Crystal record: CaMgCuS3 (P-62m)

CaMgCuS3 was modelled from CaMgZnS3 (P-6; itself a randomly generated crystal) by replacing Zn by Cu, then rearranging the Mg and Ca atoms into a pattern of space group P-62m.

How was it computed?
PBE: plane-wave DFT (VASP), gave the structure
PET-MAD-S 1.6: machine-learned potential, relaxed for itself

Computing times, on virtual CPUs of a shared server
Method | k-points | One run
PBE (VASP) | 6×6×5 | not given
r2SCAN (GPAW) | 6×6×5 | 4 min on 8 CPUs
PET-MAD-S 1.6 | n/a | under 1 s on 1 CPU
One run is the wall time to compute the 12-atom cell from scratch, at fixed geometry with those k-points, plus any analysis of its bands, orbitals and charges, which differs between methods.

The density of states is a broadened average over interpolated bands, and can be 20% or more from the value at the Fermi level itself. The orbitals' densities at the program's own Fermi level add up to more than the PBE density of states. Two such values in three are over 10% too low, and some by half. The formation energy's elemental references include the S8 molecule. The k-mesh alone can make changes of about 3% in the density of states, so its trend here is hardly resolved.

Where are the atoms?
data_CaMgCuS3
_symmetry_space_group_name_H-M 'P-62m'
_symmetry_Int_Tables_number 189
_cell_length_a 6.324
_cell_length_b 6.324
_cell_length_c 7.288
_cell_angle_alpha 90
_cell_angle_beta 90
_cell_angle_gamma 120
loop_
_atom_site_label
_atom_site_fract_x
_atom_site_fract_y
_atom_site_fract_z
Mg1 0.3333 0.6667 0
Ca1 0.3333 0.6667 0.5
S1 0 0.6483 0.2329
Cu1 0 0 0.2303

What is known of its stability?
At 0 K, local-orbital PBEsol in the program SIESTA finds no imaginary vibration at the zone centre. In PBE another ordering, of space group P-6, lies 7 meV/atom lower.

What does the calculation predict?
Property | PBE | PET-MAD-S 1.6
Formation energy (eV/atom) | −1.041 | −1.245
Volume per atom (Å³) | 21.04 | 20.70
Bulk modulus (GPa) | n/a | 64
Density of states within 0.4 eV of E_F (states/eV per atom) | 0.51 | n/a
Shear modulus (GPa) | n/a | 6

It has no band gap in PBE, and the states at the Fermi level are mainly S p and Cu d.